Relaxed surfaces of Zn7Cu11Pd2 (Pmmm)

Miller indices refer to the conventional cell with roughly a = 13.1 Å, b = 5.2 Å, c = 3.7 Å. A slab's termination, or an adsorbate's site, needn't be the most stable one. Unless it was free, the lattice is the bulk crystal's, which may come from another functional.

A (100) slab (22 Cu, 4 Pd and 14 Zn atoms), relaxed in r2SCAN:
40
Lattice="5.224 0 0 0 7.219 0 0 0 27.5733" pbc="T T F"
Zn 1.262 1.805 7.389
Zn 3.962 1.805 7.389
Zn 0 3.798 8.535
Zn 0 7.03 8.535
Pd 2.612 3.631 8.6
Pd 2.612 7.198 8.6
Cu 1.274 1.805 9.988
Cu 3.95 1.805 9.988
Cu 1.283 5.414 9.962
Cu 3.941 5.414 9.962
Cu 0 0.001 11.195
Zn 2.612 0.001 11.221
Cu 0 3.609 11.195
Zn 2.612 3.609 11.221
Cu 1.302 1.805 12.513
Cu 3.922 1.805 12.513
Cu 1.297 5.414 12.505
Cu 3.927 5.414 12.505
Zn 0 0 13.787
Cu 2.612 0 13.787
Zn 0 3.61 13.787
Cu 2.612 3.61 13.787
Cu 1.297 1.805 15.068
Cu 3.927 1.805 15.068
Cu 1.302 5.414 15.06
Cu 3.922 5.414 15.06
Zn 2.612 -0.001 16.352
Cu 0 3.61 16.378
Zn 2.612 3.61 16.352
Cu 0 7.218 16.378
Cu 1.283 1.805 17.612
Cu 3.941 1.805 17.612
Cu 1.274 5.414 17.585
Cu 3.95 5.414 17.585
Pd 2.612 0.021 18.974
Zn 0 0.189 19.038
Zn 0 3.421 19.038
Pd 2.612 3.588 18.974
Zn 1.262 5.414 20.185
Zn 3.962 5.414 20.185

A (100) slab (11 Cu, 2 Pd and 7 Zn atoms), relaxed in r2SCAN with the first 8 atoms held:
20
Lattice="3.6095 0 0 0 5.224 0 0 0 26.1287" pbc="T T F"
Cu 0 0 11.215
Zn 0 2.612 11.22
Cu 1.805 1.301 12.512
Cu 1.805 3.923 12.512
Zn 0 0 13.787
Cu 0 2.612 13.787
Cu 1.805 1.301 15.061
Cu 1.805 3.923 15.061
Zn 1.805 1.285 7.283
Zn 1.805 3.939 7.283
Pd 0 2.612 8.509
Zn 0 0 8.633
Cu 1.805 1.29 10
Cu 1.805 3.934 10
Cu 0 0 16.319
Zn 0 2.612 16.332
Cu 1.805 1.267 17.61
Cu 1.805 3.957 17.61
Zn 0 0 18.876
Pd 0 2.612 18.876

A (501) slab (55 Cu, 10 Pd and 35 Zn atoms), relaxed in r2SCAN:
100
Lattice="5.224 0 0 0 22.4149 0 0 0 23.1235" pbc="T T F"
Zn 0 20.534 6.864
Pd 2.612 20.584 7.112
Zn 1.299 0.499 7.155
Zn 3.925 0.499 7.155
Zn 0 2.855 7.243
Zn 2.612 16.055 7.191
Cu 1.257 18.308 7.154
Cu 3.967 18.308 7.154
Zn 2.612 7.265 7.305
Zn 0 11.646 7.292
Cu 0 16.066 7.345
Pd 2.612 2.771 7.361
Cu 1.294 5.083 7.421
Cu 3.93 5.083 7.421
Cu 0 7.262 7.446
Cu 1.31 9.449 7.446
Cu 3.914 9.449 7.446
Cu 2.612 11.645 7.444
Cu 1.297 13.854 7.39
Cu 3.927 13.854 7.39
Zn 0 17.649 9.314
Pd 2.612 17.623 9.295
Zn 1.318 19.975 9.297
Zn 3.906 19.975 9.297
Cu 0 4.321 9.448
Cu 1.272 15.362 9.391
Cu 3.952 15.362 9.391
Pd 2.612 22.281 9.394
Cu 1.258 2.124 9.483
Cu 3.966 2.124 9.483
Zn 2.612 4.311 9.469
Cu 1.312 6.532 9.487
Cu 3.912 6.532 9.487
Zn 0 8.731 9.504
Cu 2.612 8.734 9.507
Cu 1.301 10.941 9.478
Cu 3.923 10.941 9.478
Cu 0 13.149 9.463
Zn 2.612 13.169 9.464
Zn 0 22.288 9.492
Zn 2.612 1.396 11.538
Cu 1.299 3.608 11.546
Cu 3.925 3.608 11.546
Cu 1.288 12.429 11.525
Cu 3.936 12.429 11.525
Zn 0 14.672 11.541
Pd 2.612 19.333 11.547
Cu 0 1.389 11.561
Zn 0 5.812 11.562
Cu 2.612 5.812 11.562
Cu 1.299 8.017 11.578
Cu 3.925 8.017 11.578
Cu 0 10.236 11.562
Zn 2.612 10.229 11.585
Pd 2.612 14.707 11.577
Zn 1.327 17.02 11.562
Zn 3.897 17.02 11.562
Zn 0 19.368 11.583
Cu 1.288 21.611 11.598
Cu 3.936 21.611 11.598
Cu 1.301 0.684 13.645
Cu 3.923 0.684 13.645
Zn 0 2.894 13.62
Cu 2.612 2.891 13.616
Cu 1.312 5.093 13.637
Cu 3.912 5.093 13.637
Cu 1.258 9.501 13.641
Cu 3.966 9.501 13.641
Zn 0 11.751 13.631
Cu 0 7.303 13.675
Zn 2.612 7.314 13.655
Pd 2.612 11.759 13.73
Cu 1.272 18.677 13.733
Cu 3.952 18.677 13.733
Cu 0 20.891 13.66
Zn 2.612 20.87 13.66
Zn 1.318 14.065 13.826
Zn 3.906 14.065 13.826
Zn 0 16.391 13.81
Pd 2.612 16.417 13.828
Cu 1.31 2.176 15.677
Cu 3.914 2.176 15.677
Cu 0 4.363 15.677
Cu 1.294 6.542 15.702
Cu 3.93 6.542 15.702
Cu 1.297 20.186 15.734
Cu 3.927 20.186 15.734
Cu 2.612 22.395 15.68
Zn 2.612 4.36 15.818
Pd 2.612 8.854 15.762
Cu 0 17.974 15.779
Zn 0 22.394 15.831
Zn 0 8.77 15.88
Zn 2.612 17.985 15.933
Zn 1.299 11.126 15.968
Zn 3.925 11.126 15.968
Pd 2.612 13.456 16.012
Cu 1.257 15.732 15.969
Cu 3.967 15.732 15.969
Zn 0 13.505 16.259

A (021) slab (55 Cu, 10 Pd and 35 Zn atoms), relaxed in r2SCAN:
100
Lattice="8.911 0 0 0 13.2933 0 0 0 22.7999" pbc="T T F"
Zn 3.595 6.647 6.942
Zn 8.116 6.647 7.05
Zn 5.901 0 7.137
Zn 1.432 2.581 7.116
Zn 5.855 5.19 7.061
Zn 5.855 8.104 7.061
Zn 1.432 10.712 7.116
Cu 8.087 3.827 7.181
Cu 3.695 3.866 7.21
Pd 1.415 5.213 7.203
Pd 1.415 8.08 7.203
Cu 3.695 9.428 7.21
Cu 8.087 9.466 7.181
Cu 1.449 0 7.286
Cu 3.674 1.288 7.277
Cu 8.126 1.279 7.278
Cu 5.89 2.572 7.258
Cu 5.89 10.721 7.258
Cu 3.674 12.005 7.277
Cu 8.126 12.014 7.278
Zn 0.674 6.647 9.247
Zn 2.954 0 9.33
Cu 7.398 0 9.327
Cu 0.723 1.288 9.326
Cu 5.179 1.282 9.323
Cu 2.937 2.592 9.289
Zn 7.391 2.594 9.315
Cu 0.732 3.83 9.304
Cu 5.131 3.856 9.254
Zn 2.934 5.194 9.268
Pd 7.38 5.222 9.269
Zn 5.178 6.647 9.283
Zn 2.934 8.099 9.268
Pd 7.38 8.071 9.269
Cu 5.131 9.437 9.254
Cu 0.732 9.463 9.304
Cu 2.937 10.701 9.289
Zn 7.391 10.699 9.315
Cu 0.723 12.005 9.326
Cu 5.179 12.012 9.323
Zn 0 0 11.4
Cu 4.455 0 11.4
Cu 2.224 1.289 11.393
Cu 6.687 1.289 11.407
Cu 0 2.602 11.4
Zn 4.455 2.589 11.4
Cu 2.214 3.842 11.37
Cu 6.697 3.842 11.43
Zn 0 5.172 11.4
Pd 4.455 5.221 11.4
Zn 2.215 6.647 11.405
Zn 6.696 6.647 11.395
Zn 0 8.121 11.4
Pd 4.455 8.072 11.4
Cu 2.214 9.451 11.37
Cu 6.697 9.451 11.43
Cu 0 10.691 11.4
Zn 4.455 10.704 11.4
Cu 2.224 12.004 11.393
Cu 6.687 12.004 11.407
Cu 1.513 0 13.473
Zn 5.957 0 13.47
Cu 3.732 1.282 13.477
Cu 8.188 1.288 13.474
Zn 1.52 2.594 13.485
Cu 5.974 2.592 13.511
Cu 8.179 3.83 13.496
Cu 3.78 3.856 13.545
Pd 1.531 5.222 13.531
Zn 5.977 5.194 13.532
Zn 3.733 6.647 13.517
Pd 1.531 8.071 13.531
Zn 5.977 8.099 13.532
Cu 3.78 9.437 13.545
Cu 8.179 9.463 13.496
Zn 1.52 10.699 13.485
Cu 5.974 10.701 13.511
Cu 3.732 12.012 13.477
Cu 8.188 12.005 13.474
Zn 8.237 6.647 13.553
Cu 7.462 0 15.513
Cu 0.785 1.279 15.522
Cu 5.237 1.288 15.523
Cu 3.021 2.572 15.542
Cu 3.021 10.721 15.542
Cu 0.785 12.014 15.522
Cu 5.237 12.005 15.523
Cu 0.824 3.827 15.618
Cu 5.216 3.866 15.59
Pd 7.495 5.213 15.597
Pd 7.495 8.08 15.597
Cu 5.216 9.428 15.59
Cu 0.824 9.466 15.618
Zn 3.01 0 15.663
Zn 7.479 2.581 15.684
Zn 3.056 5.19 15.738
Zn 3.056 8.104 15.738
Zn 7.479 10.712 15.684
Zn 0.795 6.647 15.75
Zn 5.316 6.647 15.858

A (301) slab (44 Cu, 8 Pd and 28 Zn atoms), relaxed in r2SCAN:
80
Lattice="5.224 0 0 0 17.1455 0 0 0 25.0309" pbc="T T F"
Zn 2.612 8.696 7.294
Cu 0 8.654 7.377
Cu 1.285 0.454 7.454
Cu 3.939 0.454 7.454
Zn 0 15.436 7.722
Cu 1.304 6.637 7.886
Cu 3.92 6.637 7.886
Pd 2.612 15.399 7.87
Zn 1.302 13.188 8.167
Zn 3.922 13.188 8.167
Zn 0 4.538 8.285
Cu 2.612 4.574 8.447
Zn 0 10.931 8.463
Pd 2.612 10.918 8.615
Cu 1.307 2.47 8.897
Cu 3.917 2.47 8.897
Cu 1.267 8.765 9.433
Cu 3.957 8.765 9.433
Cu 0 0.326 9.529
Zn 2.612 0.34 9.528
Zn 2.612 6.594 10.042
Cu 0 6.597 10.056
Cu 1.262 15.339 10.084
Cu 3.962 15.339 10.084
Pd 2.612 13.103 10.5
Cu 1.292 4.43 10.569
Cu 3.933 4.43 10.569
Zn 0 13.163 10.606
Zn 1.321 10.864 10.99
Zn 3.903 10.864 10.99
Zn 0 2.294 11.12
Cu 2.612 2.317 11.134
Cu 1.31 0.159 11.706
Cu 3.914 0.159 11.706
Zn 0 8.595 11.682
Pd 2.612 8.603 11.677
Cu 1.284 6.385 12.218
Cu 3.94 6.385 12.218
Zn 2.612 15.134 12.247
Cu 0 15.164 12.264
Cu 0 4.261 12.767
Zn 2.612 4.292 12.784
Cu 1.284 13.04 12.812
Cu 3.94 13.04 12.812
Cu 1.31 2.121 13.325
Cu 3.914 2.121 13.325
Zn 0 10.83 13.349
Pd 2.612 10.822 13.354
Zn 0 17.131 13.911
Cu 2.612 17.108 13.897
Zn 1.321 8.562 14.041
Zn 3.903 8.562 14.041
Zn 0 6.263 14.425
Pd 2.612 6.323 14.531
Cu 1.292 14.995 14.462
Cu 3.933 14.995 14.462
Cu 1.262 4.086 14.947
Cu 3.962 4.086 14.947
Cu 0 12.828 14.975
Zn 2.612 12.831 14.989
Zn 2.612 1.94 15.503
Cu 0 1.954 15.501
Cu 1.267 10.66 15.598
Cu 3.957 10.66 15.598
Cu 1.307 16.955 16.134
Cu 3.917 16.955 16.134
Pd 2.612 8.508 16.415
Zn 0 8.494 16.568
Cu 2.612 14.851 16.584
Zn 0 14.887 16.746
Zn 1.302 6.237 16.864
Zn 3.922 6.237 16.864
Cu 1.304 12.788 17.144
Cu 3.92 12.788 17.144
Pd 2.612 4.026 17.161
Zn 0 3.99 17.309
Cu 1.285 1.826 17.577
Cu 3.939 1.826 17.577
Zn 2.612 10.73 17.737
Cu 0 10.771 17.654
